Relaxed crystal structures

LaGe (Pnma), relaxed in PBEsol:
{"group": "Pnma", "cell": {"a": 8.419, "b": 4.081, "c": 6.032}, "sites": [["La", "4c", 0.1815, 0.25, 0.6162], ["Ge", "4c", 0.0361, 0.25, 0.1317]]}

LaGe (Cmcm), relaxed in PBEsol:
{"group": "Cmcm", "cell": {"a": 4.558, "b": 11.216, "c": 4.064}, "sites": [["La", "4c", 0, 0.139, 0.25], ["Ge", "4c", 0, 0.4232, 0.25]]}
